Relaxed structures from a DFT study of interstitial O in amorphous In-Ga-Zn oxide (In:Ga:Zn = 4:1:1)

They can include metastable forms and reference structures, such as a clean host or a free molecule. Learned potentials proposed many of the starting structures, and made any amorphous part.

A periodic cell (Ga12In48O103Zn12), relaxed in r2SCAN:
175
Lattice="13.1748 0 0 0 13.1748 0 0 0 13.1748" pbc="T T T"
In 8.967 5.028 0.225
O 1.97 10.57 0.169
O 10.124 3.3 0.381
Ga 1.458 6.902 0.404
In 4.647 4.84 0.571
O 12.596 8.707 0.607
Ga 11.454 10.203 0.621
In 0.956 4.171 0.658
O 1.848 2.261 0.896
O 9.842 6.845 0.957
O 9.699 10.095 0.995
Zn 0.874 12.037 0.988
O 2.568 5.482 1.103
O 3.99 8.398 1.228
Ga 6.606 1.974 1.482
Ga 2.984 9.889 1.603
O 4.395 11.113 1.593
O 7.601 8.337 1.722
In 11.437 2.636 1.831
O 5.656 3.49 1.833
O 12.517 10.949 1.926
O 7.652 11.936 1.934
O 1.402 7.692 2.032
O 8.192 4.995 2.208
O 4.971 6.121 2.238
O 5.555 0.678 2.263
O 8.296 2.002 2.351
Ga 0.269 9.135 2.433
O 12.282 0.892 2.498
O 13.128 3.736 2.507
O 1.631 12.943 2.468
In 5.667 8.16 2.551
In 8.618 10.269 2.815
In 1.172 1.746 2.855
In 8.829 6.907 2.856
In 2.973 6.667 2.98
O 1.842 10.065 3.007
In 5.699 11.795 3.13
In 6.317 4.84 3.289
In 8.379 0.318 3.445
Zn 8.929 3.616 3.447
In 11.801 12.297 3.425
O 3.114 2.38 3.463
O 6.489 9.855 3.592
Ga 4.482 1.196 3.708
O 10.697 3.073 3.765
O 9.791 11.937 3.836
O 9.376 8.687 3.943
O 12.645 8.624 3.989
O 6.851 6.907 4.099
In 1.987 11.871 4.192
O 4.138 7.955 4.259
O 4.064 12.599 4.262
O 1.971 5.598 4.425
O 9.942 5.96 4.39
In 12.373 3.997 4.6
O 6.98 12.559 4.643
O 7.685 4.159 4.829
O 13.078 11.576 4.799
O 5.564 2.023 4.926
O 0.746 2.56 4.884
In 2.858 3.744 4.938
O 4.819 4.719 4.857
In 11.221 7.436 4.945
In 7.497 8.662 5.132
O 8.783 1.05 5.477
O 1.991 0.258 5.697
O 12.477 5.755 5.736
In 5.139 6.545 5.749
In 0.16 9.726 5.726
Zn 6.124 3.643 5.938
Zn 8.596 5.636 5.896
O 2.203 10.48 5.882
Zn 8.963 12.142 5.86
In 3.825 9.211 6.02
O 8.098 10.353 6.129
In 6.598 0.799 6.263
Ga 0.631 1.294 6.279
O 11.389 8.848 6.439
In 9.731 2.485 6.504
In 1.473 6.201 6.455
O 5.881 8.426 6.515
O 11.716 3.114 6.564
O 8.67 7.573 6.638
O 4.787 10.939 6.639
O 2.61 4.408 6.826
In 3.473 12.533 6.787
O 12.268 0.442 6.877
O 3.506 7.257 6.966
O 0.82 8.093 6.958
O 6.611 5.651 7.075
O 9.337 4.385 7.308
In 9.566 9.452 7.345
O 10.188 11.504 7.282
O 4.874 0.641 7.471
O 7.62 12.649 7.514
O 6.677 2.723 7.556
In 6.567 10.868 7.584
In 11.684 4.858 7.704
O 13.158 10.37 7.909
O 0.958 2.018 7.96
In 7.09 7.512 8.097
In 11.959 12.023 8.19
O 0.547 5.486 8.327
In 12.364 8.255 8.309
O 9.952 1.357 8.379
In 12.122 1.802 8.575
Zn 5.021 2.193 8.562
In 1.768 3.753 8.616
In 7.58 4.37 8.589
O 11.181 6.558 8.6
O 2.525 12.034 8.626
Ga 1.65 10.365 8.663
Zn 9.103 12.56 8.709
Ga 3.795 7.63 8.796
O 3.191 9.381 8.826
O 7.652 9.479 8.81
O 10.458 8.937 9.155
O 3.541 3.092 9.449
O 11.731 3.605 9.462
O 5.496 7.706 9.525
O 2.9 6.274 9.637
O 8.108 6.317 9.585
O 5.848 11.444 9.612
O 12.74 0.128 9.783
Zn 3.933 11.021 9.905
O 10.539 11.921 9.929
Ga 9.145 1.704 10.009
O 5.897 4.588 9.986
In 10.011 6.871 10.205
O 8.3 3.263 10.267
O 13.074 8.157 10.321
O 8.163 0.169 10.366
O 5.556 1.462 10.412
In 0.951 6.427 10.375
O 1.217 10.764 10.444
In 1.552 12.838 10.438
Ga 6.359 12.997 10.56
O 0.907 4.36 10.741
In 3.875 4.748 10.715
In 6.574 9.664 10.69
In 10.241 10.084 10.816
O 1.821 1.608 11.095
In 6.489 6.31 11.077
Zn 3.725 1.768 11.16
O 3.562 12.614 11.227
O 10.513 1.687 11.272
In 6.563 3.085 11.505
In 11.412 3.639 11.498
O 4.597 9.803 11.581
In 11.49 12.927 11.596
O 1.953 4.418 11.796
O 10.426 5.447 11.755
O 10.324 8.193 11.824
O 8.371 10.37 11.753
O 7.071 8.053 11.921
In 0.64 9.492 11.928
O 4.588 6.257 12.132
O 1.995 7.795 12.084
O 11.859 10.75 12.083
O 4.538 3.33 12.24
O 6.277 12.251 12.276
Zn 4.007 8.114 12.386
O 7.103 4.907 12.57
O 0.228 13.051 12.597
Ga 0.914 1.589 12.666
In 4.353 11.566 12.785
O 12.674 2.808 12.924
Zn 9.278 1.625 13.03
O 7.342 1.767 12.967
O 13.134 5.95 13.05
Zn 11.497 6.993 13.075
In 8.668 8.492 13.132
In 8.182 11.999 13.073
O 9.985 12.993 13.171

A periodic cell (Ga12In48O103Zn12), relaxed in HSE06:
175
Lattice="13.1748 0 0 0 13.1748 0 0 0 13.1748" pbc="T T T"
In 8.98 5.018 0.234
O 1.904 10.541 0.186
O 10.125 3.287 0.407
Ga 1.45 6.89 0.405
In 4.622 4.85 0.576
O 12.58 8.701 0.616
Ga 11.442 10.192 0.626
In 0.954 4.166 0.672
O 1.823 2.257 0.906
O 9.828 6.847 0.949
O 9.679 10.102 0.98
Zn 0.851 12.028 0.999
O 2.563 5.479 1.114
O 4.011 8.438 1.228
Ga 6.596 1.996 1.488
Ga 2.975 9.91 1.586
O 4.374 11.151 1.574
O 7.594 8.345 1.698
In 11.437 2.645 1.847
O 5.66 3.526 1.828
O 12.486 10.935 1.941
O 7.655 11.94 1.931
O 1.429 7.716 2.015
O 8.194 5.021 2.203
O 4.959 6.144 2.224
O 5.547 0.7 2.268
O 8.271 2 2.374
Ga 0.277 9.141 2.434
O 12.244 0.9 2.528
O 13.136 3.71 2.521
In 5.675 8.173 2.542
O 1.569 12.939 2.502
In 8.827 6.933 2.848
In 8.605 10.281 2.806
In 1.154 1.743 2.862
In 2.977 6.692 2.972
O 1.843 10.081 2.997
In 5.695 11.809 3.112
In 6.319 4.884 3.27
Zn 8.91 3.622 3.438
In 11.805 12.294 3.434
In 8.374 0.325 3.459
O 3.094 2.364 3.484
O 6.48 9.871 3.574
Ga 4.469 1.185 3.717
O 10.69 3.117 3.751
O 9.79 11.96 3.83
O 9.349 8.716 3.922
O 12.67 8.606 3.994
O 6.851 6.933 4.076
O 4.147 7.959 4.248
In 1.985 11.864 4.204
O 4.057 12.584 4.236
O 1.996 5.619 4.417
O 9.935 6.012 4.385
In 12.37 3.952 4.621
O 6.965 12.578 4.631
O 7.665 4.192 4.804
O 4.825 4.744 4.84
O 13.071 11.555 4.8
O 0.733 2.526 4.891
In 2.881 3.771 4.907
In 11.267 7.413 4.943
O 5.524 2.013 4.954
In 7.498 8.675 5.119
O 8.772 1.073 5.486
O 2 0.215 5.737
O 12.48 5.719 5.729
In 5.139 6.554 5.747
In 0.169 9.716 5.73
Zn 6.128 3.643 5.909
Zn 8.599 5.645 5.888
O 2.208 10.446 5.853
Zn 8.961 12.144 5.861
In 3.841 9.215 5.976
O 8.091 10.354 6.13
In 6.584 0.799 6.264
Ga 0.652 1.276 6.293
In 1.472 6.197 6.436
O 11.38 8.831 6.429
In 9.721 2.479 6.54
O 5.884 8.423 6.486
O 11.695 3.11 6.576
O 8.656 7.588 6.632
O 4.763 10.915 6.702
O 2.611 4.411 6.792
In 3.463 12.511 6.842
O 12.298 0.428 6.909
O 0.781 8.06 6.946
O 3.51 7.288 6.957
O 6.598 5.667 7.073
O 9.316 4.379 7.302
In 9.565 9.452 7.327
O 10.194 11.499 7.286
O 4.875 0.618 7.481
O 6.655 2.734 7.545
O 7.62 12.648 7.493
In 6.57 10.879 7.584
In 11.703 4.842 7.718
O 13.161 10.359 7.91
O 0.961 2.041 7.954
In 7.09 7.518 8.082
In 11.964 12.011 8.201
O 0.572 5.46 8.306
In 12.34 8.254 8.299
O 9.972 1.354 8.384
In 12.144 1.789 8.584
Zn 5.028 2.173 8.576
In 1.804 3.755 8.589
In 7.556 4.376 8.572
O 11.23 6.525 8.654
Ga 1.623 10.351 8.725
O 2.507 12.011 8.661
Zn 9.114 12.564 8.697
Ga 3.81 7.644 8.784
O 7.64 9.482 8.789
O 3.149 9.364 8.916
O 10.442 8.92 9.138
O 3.547 3.107 9.456
O 11.744 3.584 9.465
O 5.509 7.711 9.507
O 2.931 6.276 9.621
O 8.108 6.314 9.561
O 5.867 11.443 9.627
O 12.746 0.124 9.793
Zn 3.949 11.006 9.922
O 10.555 11.899 9.927
Ga 9.15 1.715 9.999
O 5.894 4.598 9.989
O 8.274 3.252 10.228
In 9.998 6.842 10.207
O 8.17 0.182 10.325
In 0.979 6.447 10.291
O 13.116 8.168 10.284
O 5.554 1.456 10.433
O 1.145 10.776 10.474
In 1.554 12.817 10.477
Ga 6.382 13.002 10.563
O 0.96 4.414 10.746
In 3.881 4.762 10.722
In 6.599 9.65 10.671
In 10.253 10.061 10.804
O 1.841 1.57 11.128
In 6.501 6.307 11.068
Zn 3.73 1.801 11.177
O 3.559 12.554 11.248
O 10.504 1.693 11.271
In 6.569 3.104 11.502
In 11.41 3.631 11.492
O 4.654 9.794 11.604
In 11.48 12.916 11.586
O 8.387 10.359 11.734
O 1.962 4.423 11.795
O 10.425 5.423 11.754
O 10.324 8.172 11.805
O 7.123 8.041 11.873
In 0.63 9.473 11.943
O 4.609 6.258 12.136
O 1.986 7.785 12.09
O 11.835 10.735 12.091
O 4.551 3.355 12.242
O 6.333 12.275 12.285
Zn 4.005 8.114 12.399
O 7.153 4.916 12.533
O 0.195 13.063 12.613
Ga 0.897 1.589 12.673
In 4.441 11.564 12.777
O 12.682 2.829 12.905
Zn 9.266 1.625 13.02
O 7.337 1.82 12.977
O 13.12 5.93 13.133
Zn 11.496 6.985 13.093
In 8.675 8.478 13.122
In 8.22 11.946 13.088
O 9.973 12.993 13.14

A periodic cell (Ga12In48O102Zn12), relaxed in HSE06:
174
Lattice="13.1748 0 0 0 13.1748 0 0 0 13.1748" pbc="T T T"
In 8.949 5.005 0.244
O 1.881 10.556 0.174
O 10.124 3.272 0.446
Ga 1.446 6.907 0.411
In 4.572 4.839 0.541
O 12.581 8.677 0.644
Ga 11.447 10.17 0.631
In 0.796 4.195 0.781
O 1.749 2.326 0.942
O 2.494 5.422 1.03
O 9.821 6.828 0.951
O 9.677 10.093 0.972
Zn 0.828 12.033 0.991
O 4 8.457 1.215
Ga 6.595 2.01 1.488
Ga 2.97 9.932 1.563
O 4.36 11.179 1.554
O 7.58 8.327 1.692
O 5.641 3.534 1.805
O 12.477 10.928 1.946
O 7.653 11.939 1.922
In 11.284 2.606 1.995
O 1.399 7.651 2.057
O 8.176 5.01 2.213
O 4.893 6.131 2.209
O 5.548 0.719 2.273
O 8.284 2.001 2.377
Ga 0.275 9.117 2.447
In 5.653 8.173 2.531
O 1.523 12.944 2.509
O 12.199 0.9 2.581
O 12.983 3.722 2.574
In 8.823 6.923 2.848
In 8.595 10.274 2.797
In 1.122 1.742 2.894
In 2.957 6.661 3.009
O 1.838 10.07 2.978
In 5.683 11.814 3.101
In 6.274 4.891 3.259
In 11.799 12.263 3.45
In 8.368 0.31 3.45
O 3.066 2.373 3.508
Zn 8.862 3.628 3.477
O 6.474 9.873 3.558
Ga 4.451 1.195 3.716
O 9.782 11.946 3.829
O 10.613 3.072 3.931
O 9.347 8.707 3.904
O 12.666 8.595 4.009
O 6.826 6.937 4.058
O 4.147 7.966 4.226
In 1.967 11.86 4.202
O 4.035 12.588 4.209
O 9.944 5.998 4.377
O 1.984 5.593 4.455
O 6.947 12.582 4.613
In 12.349 3.957 4.691
O 7.617 4.221 4.805
O 13.07 11.536 4.812
O 0.711 2.523 4.908
O 4.8 4.753 4.856
O 5.495 2.012 4.969
In 2.867 3.751 4.977
In 11.27 7.393 4.974
In 7.51 8.68 5.105
O 8.779 1.06 5.475
O 2.007 0.233 5.725
In 5.164 6.57 5.742
In 0.171 9.696 5.748
O 12.481 5.718 5.782
Zn 6.105 3.645 5.916
Zn 8.61 5.637 5.895
In 3.859 9.237 5.937
O 2.209 10.452 5.85
Zn 9 12.141 5.863
O 8.13 10.354 6.106
In 6.614 0.796 6.244
Ga 0.667 1.28 6.329
In 9.746 2.479 6.505
In 1.508 6.184 6.513
O 5.912 8.441 6.482
O 11.405 8.81 6.452
O 11.72 3.105 6.648
O 8.682 7.587 6.604
O 4.8 10.936 6.63
In 3.484 12.521 6.811
O 12.312 0.421 6.923
O 2.556 4.373 6.866
O 3.539 7.324 6.922
O 0.805 8.053 6.969
O 6.608 5.683 7.076
O 9.311 4.361 7.292
In 9.593 9.45 7.335
O 10.225 11.494 7.289
O 4.935 0.562 7.481
O 6.682 2.727 7.526
O 7.659 12.643 7.474
In 6.593 10.883 7.552
In 11.75 4.839 7.779
O 13.173 10.349 7.914
O 0.964 2.037 7.994
In 7.138 7.53 8.069
In 11.988 12.003 8.215
In 12.38 8.212 8.339
O 9.981 1.373 8.384
O 0.575 5.482 8.389
Zn 5.066 2.139 8.538
In 12.139 1.786 8.6
In 7.557 4.378 8.566
O 11.162 6.532 8.61
O 2.491 12.075 8.627
In 1.775 3.731 8.74
Ga 3.885 7.756 8.733
Ga 1.654 10.396 8.68
Zn 9.134 12.548 8.695
O 3.224 9.472 8.822
O 7.703 9.506 8.759
O 10.485 8.925 9.151
O 3.619 3.044 9.396
O 11.878 3.591 9.537
O 5.578 7.811 9.491
O 8.11 6.317 9.562
O 3.032 6.446 9.585
O 5.894 11.438 9.607
O 12.747 0.123 9.813
Zn 3.972 11.045 9.894
O 10.568 11.897 9.938
Ga 9.12 1.709 9.981
O 5.886 4.62 9.97
O 8.266 3.256 10.231
In 9.997 6.848 10.211
O 8.185 0.161 10.316
O 13.14 8.088 10.324
O 5.591 1.448 10.429
In 1.097 6.402 10.367
O 1.178 10.774 10.446
In 1.561 12.829 10.469
In 3.83 4.789 10.631
In 6.605 9.628 10.634
Ga 6.4 12.99 10.555
In 10.261 10.06 10.81
O 1.7 4.517 10.855
O 1.853 1.578 11.14
Zn 3.742 1.81 11.091
In 6.48 6.311 11.06
O 3.573 12.556 11.219
O 10.464 1.687 11.273
In 6.53 3.122 11.486
In 11.32 3.614 11.512
O 4.665 9.801 11.59
In 11.481 12.918 11.597
O 8.389 10.344 11.723
O 10.375 5.415 11.763
O 10.329 8.167 11.815
O 7.119 8.035 11.871
In 0.637 9.473 11.912
O 4.58 6.255 12.114
O 2.01 7.82 12.13
O 11.856 10.721 12.099
O 4.477 3.389 12.186
O 6.347 12.284 12.283
Zn 4.021 8.123 12.386
O 7.126 4.917 12.533
O 0.178 13.104 12.634
Ga 0.888 1.633 12.667
O 12.709 2.902 12.828
In 4.455 11.566 12.752
Zn 9.243 1.614 13.006
O 7.326 1.857 12.975
O 13.13 5.935 13.076
Zn 11.487 6.985 13.087
In 8.667 8.466 13.12
In 8.228 11.922 13.081
O 9.97 12.99 13.145

A periodic cell (Ga12In48O103Zn12, charge -1, net moment 1 μB), relaxed in r2SCAN:
175
Lattice="13.1748 0 0 0 13.1748 0 0 0 13.1748" pbc="T T T"
In 9.011 5.028 0.2
O 1.987 10.596 0.17
O 10.12 3.298 0.385
Ga 1.478 6.928 0.509
In 1.02 4.176 0.558
In 4.576 4.835 0.584
O 12.618 8.726 0.629
Ga 11.469 10.216 0.626
O 1.895 2.259 0.849
O 9.851 6.855 0.95
O 9.717 10.086 1.003
Zn 0.887 12.047 1.001
O 2.563 5.498 1.224
O 3.994 8.418 1.259
Ga 6.603 1.982 1.472
Ga 2.991 9.913 1.611
O 4.407 11.129 1.588
O 7.6 8.352 1.72
In 11.493 2.652 1.769
O 5.647 3.499 1.813
O 12.522 10.978 1.93
O 7.657 11.945 1.926
O 1.395 7.7 2.134
O 8.188 5.016 2.179
O 4.978 6.135 2.24
O 5.553 0.682 2.259
O 8.267 2.016 2.369
O 12.305 0.902 2.49
O 0.023 3.735 2.459
Ga 0.269 9.166 2.459
O 1.654 12.968 2.47
In 5.67 8.167 2.567
In 1.197 1.782 2.823
In 8.826 6.92 2.842
In 8.624 10.28 2.809
O 1.844 10.102 3.007
In 2.985 6.661 3.052
In 5.701 11.799 3.131
In 6.321 4.847 3.267
Zn 8.945 3.64 3.411
In 11.806 12.324 3.433
In 8.37 0.329 3.45
O 3.131 2.398 3.459
O 6.497 9.863 3.598
Ga 4.481 1.195 3.703
O 10.72 3.113 3.673
O 9.794 11.952 3.835
O 9.374 8.7 3.941
O 12.614 8.672 3.998
O 6.852 6.919 4.107
In 1.982 11.892 4.204
O 4.144 7.968 4.295
O 4.063 12.601 4.262
O 9.916 5.978 4.381
In 12.391 3.997 4.548
O 1.979 5.57 4.467
O 6.976 12.554 4.646
O 7.68 4.155 4.796
O 4.825 4.729 4.846
O 13.079 11.581 4.804
O 5.549 2.011 4.939
O 0.762 2.564 4.872
In 11.222 7.433 4.943
In 2.876 3.718 4.981
In 7.509 8.669 5.14
O 8.773 1.038 5.479
O 1.999 0.275 5.711
O 12.466 5.76 5.666
In 5.15 6.55 5.759
In 0.149 9.729 5.754
Zn 6.13 3.641 5.916
Zn 8.578 5.642 5.879
O 2.202 10.494 5.898
Zn 8.968 12.135 5.87
In 3.811 9.208 6.079
O 8.127 10.34 6.152
In 6.582 0.788 6.279
Ga 0.625 1.309 6.273
In 9.705 2.481 6.507
O 11.687 3.1 6.477
In 1.488 6.178 6.47
O 5.891 8.443 6.533
O 11.426 8.803 6.47
O 8.665 7.576 6.645
O 4.795 10.945 6.648
In 3.47 12.529 6.798
O 12.279 0.42 6.87
O 2.658 4.378 6.87
O 3.521 7.238 6.981
O 0.865 8.095 6.954
O 6.615 5.657 7.07
O 9.291 4.378 7.266
O 10.197 11.485 7.285
In 9.613 9.418 7.363
O 4.857 0.648 7.489
O 6.65 2.728 7.547
O 7.61 12.633 7.517
In 11.664 4.848 7.635
In 6.58 10.836 7.585
O 0.917 2.057 7.948
O 13.157 10.34 7.933
In 7.088 7.51 8.112
O 0.485 5.469 8.221
In 11.964 12.003 8.196
O 9.924 1.293 8.344
In 12.449 8.142 8.356
In 12.097 1.793 8.542
O 11.097 6.556 8.498
Zn 4.981 2.225 8.556
In 7.569 4.368 8.585
O 2.515 12.025 8.631
In 1.71 3.791 8.658
Ga 1.655 10.349 8.661
Zn 9.098 12.552 8.712
Ga 3.756 7.595 8.824
O 3.209 9.377 8.799
O 7.672 9.467 8.836
O 10.536 8.93 9.17
O 11.358 3.54 9.308
O 3.497 3.099 9.466
O 5.476 7.683 9.528
O 2.822 6.255 9.635
O 8.116 6.313 9.591
O 5.858 11.442 9.606
O 12.741 0.127 9.773
Zn 3.942 11.017 9.896
O 10.537 11.914 9.931
Ga 9.187 1.725 9.988
O 5.88 4.589 9.982
O 8.273 3.241 10.241
In 10.044 6.844 10.189
O 8.175 0.189 10.373
O 5.543 1.464 10.399
O 13.12 8.002 10.388
O 1.212 10.733 10.445
In 1.544 12.819 10.447
O 0.362 4.21 10.518
Ga 6.368 13.011 10.54
In 3.86 4.76 10.73
In 0.979 6.246 10.726
In 6.581 9.674 10.704
In 10.242 10.075 10.817
O 1.819 1.597 11.096
In 6.498 6.305 11.081
Zn 3.719 1.782 11.155
O 3.552 12.597 11.211
O 10.552 1.701 11.257
In 11.545 3.666 11.381
In 6.564 3.08 11.502
O 4.604 9.801 11.583
In 11.485 12.926 11.588
O 10.496 5.442 11.741
O 10.313 8.183 11.816
O 8.376 10.383 11.767
O 2.049 4.746 11.883
O 7.069 8.059 11.924
In 0.646 9.459 11.93
O 11.863 10.741 12.08
O 4.551 3.32 12.247
O 4.621 6.265 12.16
O 2.036 7.837 12.206
O 6.266 12.255 12.256
Zn 4.039 8.116 12.422
O 7.165 4.896 12.527
O 0.228 13.035 12.591
Ga 0.909 1.571 12.662
In 4.343 11.567 12.777
O 12.675 2.791 12.937
O 7.35 1.748 12.963
Zn 9.3 1.652 12.989
O 13.153 6.007 13.07
Zn 11.499 7.013 13.061
In 8.669 8.501 13.131
In 8.17 12.041 13.058
O 9.985 13.006 13.16

A periodic cell (Ga12In48O103Zn12, charge -1, net moment 1 μB), relaxed in HSE06:
175
Lattice="13.1748 0 0 0 13.1748 0 0 0 13.1748" pbc="T T T"
In 9.026 5.016 0.205
O 1.904 10.565 0.192
O 10.107 3.282 0.43
Ga 1.475 6.925 0.52
In 1.019 4.176 0.566
In 4.555 4.849 0.585
O 12.595 8.721 0.648
Ga 11.452 10.21 0.637
O 1.87 2.259 0.858
O 9.839 6.856 0.939
O 9.69 10.102 0.985
Zn 0.855 12.043 1.015
O 2.557 5.498 1.235
O 4.011 8.463 1.261
Ga 6.589 2.005 1.475
Ga 2.978 9.94 1.591
O 4.383 11.171 1.568
O 7.592 8.362 1.696
In 11.498 2.658 1.779
O 5.647 3.535 1.805
O 7.656 11.946 1.926
O 12.485 10.967 1.951
O 1.413 7.719 2.131
O 8.187 5.045 2.169
O 4.964 6.16 2.226
O 5.542 0.702 2.258
O 8.233 2.011 2.396
O 12.272 0.911 2.521
O 0.028 3.717 2.465
Ga 0.273 9.174 2.465
O 1.598 12.964 2.502
In 5.675 8.178 2.56
In 1.185 1.779 2.828
In 8.822 6.945 2.832
In 8.607 10.29 2.803
In 2.989 6.68 3.048
O 1.844 10.116 2.998
In 5.697 11.811 3.114
In 6.322 4.891 3.245
Zn 8.926 3.645 3.39
In 11.808 12.323 3.449
In 8.363 0.335 3.467
O 3.114 2.381 3.477
O 6.484 9.877 3.582
Ga 4.468 1.182 3.71
O 10.713 3.155 3.655
O 9.791 11.975 3.831
O 9.345 8.728 3.921
O 12.636 8.656 4.008
O 6.852 6.944 4.081
In 1.979 11.882 4.216
O 4.057 12.583 4.236
O 4.149 7.966 4.287
O 9.905 6.032 4.375
O 2.002 5.587 4.463
In 12.385 3.955 4.559
O 6.959 12.571 4.637
O 7.663 4.186 4.767
O 4.833 4.752 4.822
O 13.073 11.558 4.806
O 0.754 2.534 4.875
In 11.264 7.41 4.942
O 5.511 1.998 4.963
In 2.898 3.741 4.951
In 7.507 8.678 5.13
O 8.76 1.056 5.489
O 12.46 5.726 5.645
O 2.01 0.232 5.744
In 5.142 6.551 5.761
In 0.157 9.715 5.764
Zn 6.136 3.638 5.881
Zn 8.579 5.648 5.869
O 2.207 10.459 5.873
Zn 8.963 12.134 5.873
In 3.828 9.208 6.035
O 8.118 10.338 6.157
In 6.569 0.789 6.28
Ga 0.648 1.289 6.279
In 9.698 2.474 6.537
O 11.666 3.091 6.477
In 1.49 6.172 6.453
O 5.89 8.434 6.501
O 11.418 8.783 6.465
O 8.65 7.589 6.642
O 4.769 10.918 6.718
O 2.692 4.384 6.837
O 12.312 0.4 6.894
O 0.826 8.061 6.949
In 3.459 12.507 6.852
O 3.519 7.269 6.977
O 6.602 5.67 7.065
O 9.268 4.369 7.258
In 9.613 9.415 7.345
O 10.202 11.478 7.29
O 4.858 0.624 7.498
O 6.624 2.738 7.532
O 7.611 12.633 7.5
In 11.685 4.828 7.637
In 6.584 10.85 7.59
O 0.927 2.071 7.936
O 13.161 10.329 7.936
In 7.079 7.514 8.096
O 0.503 5.413 8.164
In 11.97 11.988 8.205
O 9.947 1.292 8.345
In 12.434 8.134 8.36
In 12.123 1.773 8.54
Zn 4.986 2.204 8.568
In 1.747 3.795 8.616
In 7.543 4.373 8.564
O 11.146 6.514 8.552
Ga 1.632 10.336 8.723
O 2.502 12.003 8.668
Zn 9.111 12.561 8.702
Ga 3.754 7.601 8.82
O 7.651 9.465 8.817
O 3.167 9.36 8.899
O 10.519 8.911 9.153
O 11.398 3.514 9.299
O 3.498 3.109 9.473
O 5.476 7.673 9.509
O 2.83 6.249 9.628
O 8.11 6.311 9.565
O 5.881 11.448 9.628
O 12.748 0.122 9.778
Zn 3.963 11.002 9.916
O 10.555 11.892 9.93
Ga 9.206 1.746 9.977
O 5.872 4.597 9.983
O 8.249 3.234 10.198
In 10.025 6.812 10.19
O 8.193 0.212 10.332
O 5.543 1.459 10.42
O 13.152 8.008 10.377
O 0.401 4.256 10.515
O 1.136 10.746 10.472
In 1.546 12.798 10.486
Ga 6.404 13.022 10.546
In 3.86 4.769 10.735
In 1.018 6.274 10.742
In 6.611 9.665 10.689
In 10.263 10.051 10.805
O 1.838 1.558 11.13
In 6.503 6.303 11.067
Zn 3.724 1.813 11.17
O 3.55 12.537 11.239
O 10.556 1.718 11.256
In 11.577 3.673 11.355
In 6.57 3.103 11.495
O 4.668 9.799 11.613
In 11.475 12.923 11.575
O 10.502 5.414 11.736
O 8.399 10.369 11.744
O 10.311 8.159 11.796
O 2.048 4.757 11.891
O 7.114 8.047 11.88
In 0.634 9.452 11.952
O 11.84 10.728 12.094
O 4.559 3.348 12.247
O 4.637 6.268 12.162
O 2.033 7.835 12.22
O 6.338 12.284 12.268
Zn 4.049 8.122 12.439
O 7.215 4.909 12.484
O 0.189 13.051 12.61
Ga 0.891 1.574 12.671
In 4.447 11.577 12.771
O 12.679 2.819 12.922
Zn 9.286 1.655 12.974
O 7.343 1.811 12.97
O 13.155 6.004 13.102
Zn 11.498 7.007 13.067
In 8.675 8.485 13.12
In 8.22 11.975 13.08
O 9.976 13.011 13.126
